Relaxed structures: Fd-3m LaRh2(100) on Pm-3m LuMg(100)

1 cell of LaRh2(100) on 2 of LuMg(100), with [01-1] along [011]; the film is strained by −2.7% and −2.7% in the plane and +3.6% along its normal. The learned potential PET-MAD placed the film on the substrate, for up to three pairs of terminations. DFT then relaxed up to 6 Å on each side of the interface, with the rest of the substrate held and the rest of the film rigid, and the same atoms of each slab alone.

The interface (7 La, 8 Lu, 8 Mg and 14 Rh atoms), relaxed in r2SCAN+rVV10:
37
Lattice="3.7097 3.7097 0 -3.7097 3.7097 0 0 0 40.32" pbc="T T F"
Mg -1.854 5.561 6.512
Mg 1.855 5.561 6.512
Lu -3.708 3.709 8.412
Lu 0.001 3.709 8.412
Mg -1.853 1.853 10.261
Mg -1.853 5.562 10.261
Lu 0 0 12.077
Lu 0 3.71 12.077
Mg -1.855 1.855 13.931
Mg 1.855 1.855 13.931
Lu 0.018 3.728 15.789
Lu -0.014 7.403 15.763
Mg 1.812 1.815 17.759
Mg -1.81 1.895 17.751
Lu -0.04 7.373 19.344
Lu 0.115 3.829 20.036
Rh 1.517 1.522 20.619
Rh -1.702 2.003 20.75
La 3.085 3.091 22.231
Rh 0.175 2.085 22.957
Rh -1.628 3.887 22.958
La 1.078 4.796 24.055
Rh -1.644 5.774 24.943
Rh 0.225 0.229 24.98
La -0.748 2.965 26.011
Rh 2.051 3.915 26.939
Rh 0.197 5.771 26.938
La 1.125 1.133 27.927
Rh -1.641 2.045 28.933
Rh 0.193 3.911 28.924
La -0.694 6.657 29.858
Rh -1.726 3.931 30.858
Rh 0.176 2.117 30.976
La 1.174 4.728 31.834
Rh 0.117 0.169 32.828
Rh -1.574 5.693 32.892
La -1.225 3.382 33.891

The strained slab of Fd-3m LaRh2(100) alone (7 La and 14 Rh atoms), relaxed in r2SCAN+rVV10:
21
Lattice="3.7097 3.7097 0 -3.7097 3.7097 0 0 0 25.92" pbc="T T F"
Rh -1.645 2.079 6.628
Rh 0.194 3.914 6.63
La 2.978 2.993 6.909
Rh 0.227 2.037 8.436
Rh -1.679 3.946 8.434
La 1.13 4.847 9.309
Rh 0.18 0.184 10.33
Rh 2.081 2.085 10.331
La -0.725 2.991 11.315
Rh 2.057 3.918 12.347
Rh 0.203 5.774 12.346
La 1.131 1.136 13.334
Rh -1.635 2.048 14.34
Rh 0.199 3.914 14.331
La -0.688 6.66 15.265
Rh -1.72 3.934 16.265
Rh 0.182 2.12 16.383
La 1.18 4.731 17.242
Rh 0.123 0.172 18.235
Rh -1.568 5.696 18.299
La -1.219 3.385 19.298

The interface (7 La, 8 Lu, 8 Mg and 14 Rh atoms), relaxed in r2SCAN+rVV10:
37
Lattice="3.7097 3.7097 0 -3.7097 3.7097 0 0 0 40.32" pbc="T T F"
Mg -1.854 5.561 6.545
Mg 1.855 5.561 6.545
Lu -3.708 3.709 8.445
Lu 0.001 3.709 8.445
Mg -1.853 1.853 10.295
Mg -1.853 5.562 10.295
Lu 0 0 12.11
Lu 0 3.71 12.11
Mg -1.855 1.855 13.965
Mg 1.855 1.855 13.965
Lu -3.668 3.668 15.812
Lu -0.046 3.756 15.81
Mg -1.742 1.742 17.728
Mg 1.753 1.956 17.748
Lu -0.172 3.881 19.637
Lu 0.19 7.228 19.744
Rh 2.104 5.312 20.418
La 1.378 2.325 21.751
Rh -1.629 3.464 22.327
Rh 0.251 5.32 22.336
La 2.955 4.454 23.558
Rh 0.226 3.463 24.387
Rh -1.604 5.306 24.459
La 1.114 6.295 25.46
Rh 0.205 1.644 26.402
Rh 2.06 3.499 26.4
La -0.722 4.427 27.389
Rh 2.06 5.353 28.378
Rh 0.206 7.21 28.377
La 1.093 2.531 29.376
Rh -1.653 3.492 30.383
Rh 0.211 5.358 30.374
La 2.903 4.346 31.343
Rh 0.181 3.47 32.271
Rh -1.675 5.318 32.274
La 1.037 6.19 33.567
Rh -0.055 1.373 33.853

The strained slab of Fd-3m LaRh2(100) alone (7 La and 14 Rh atoms), relaxed in r2SCAN+rVV10:
21
Lattice="3.7097 3.7097 0 -3.7097 3.7097 0 0 0 26.88" pbc="T T F"
Rh 2.072 4.874 6.951
La 1.431 2.567 7.163
Rh -1.567 3.419 8.535
Rh 0.199 5.363 8.645
La -0.569 0.675 9.518
Rh 0.224 3.482 10.493
Rh -1.66 5.344 10.492
La 1.168 6.235 11.482
Rh 0.212 1.629 12.483
Rh 2.067 3.484 12.481
La -0.715 4.412 13.47
Rh 2.067 5.338 14.458
Rh 0.213 7.195 14.457
La 1.101 2.516 15.457
Rh -1.646 3.477 16.464
Rh 0.218 5.343 16.454
La 2.91 4.332 17.424
Rh 0.188 3.455 18.351
Rh -1.668 5.304 18.354
La 1.044 6.175 19.647
Rh -0.047 1.358 19.933

The interface (7 La, 8 Lu, 8 Mg and 14 Rh atoms), relaxed in r2SCAN+rVV10:
37
Lattice="3.7097 3.7097 0 -3.7097 3.7097 0 0 0 40.32" pbc="T T F"
Lu 0.003 0.003 6.698
Lu 0.003 3.712 6.698
Mg -1.853 1.858 8.522
Mg 1.857 1.858 8.522
Lu -0.003 0.002 10.348
Lu -0.003 3.712 10.348
Mg -1.855 1.855 12.174
Mg 1.855 1.855 12.174
Lu 0 0 14.029
Lu 0 3.71 14.029
Mg -1.906 1.908 15.863
Mg -1.805 5.516 15.857
Lu -0.106 0.108 17.722
Lu 0.104 3.609 17.764
Mg -2.104 2.11 19.677
Mg -1.498 5.214 19.843
Rh 0.398 3.319 20.286
La -0.409 0.417 21.506
Rh -1.465 3.334 22.228
Rh 0.384 5.177 22.23
La 1.258 2.458 23.353
Rh -1.486 1.493 24.233
Rh -3.328 3.331 24.288
La -0.59 4.308 25.282
Rh 0.345 1.522 26.234
Rh 2.2 3.377 26.236
La -2.437 2.45 27.223
Rh 0.345 3.377 28.212
Rh -1.509 5.233 28.211
La 3.089 4.264 29.21
Rh -1.504 3.382 30.208
Rh 0.342 5.225 30.217
La 1.189 2.37 31.177
Rh 2.176 5.203 32.105
Rh 0.32 7.052 32.108
La -0.678 4.213 33.401
Rh 1.941 3.106 33.687
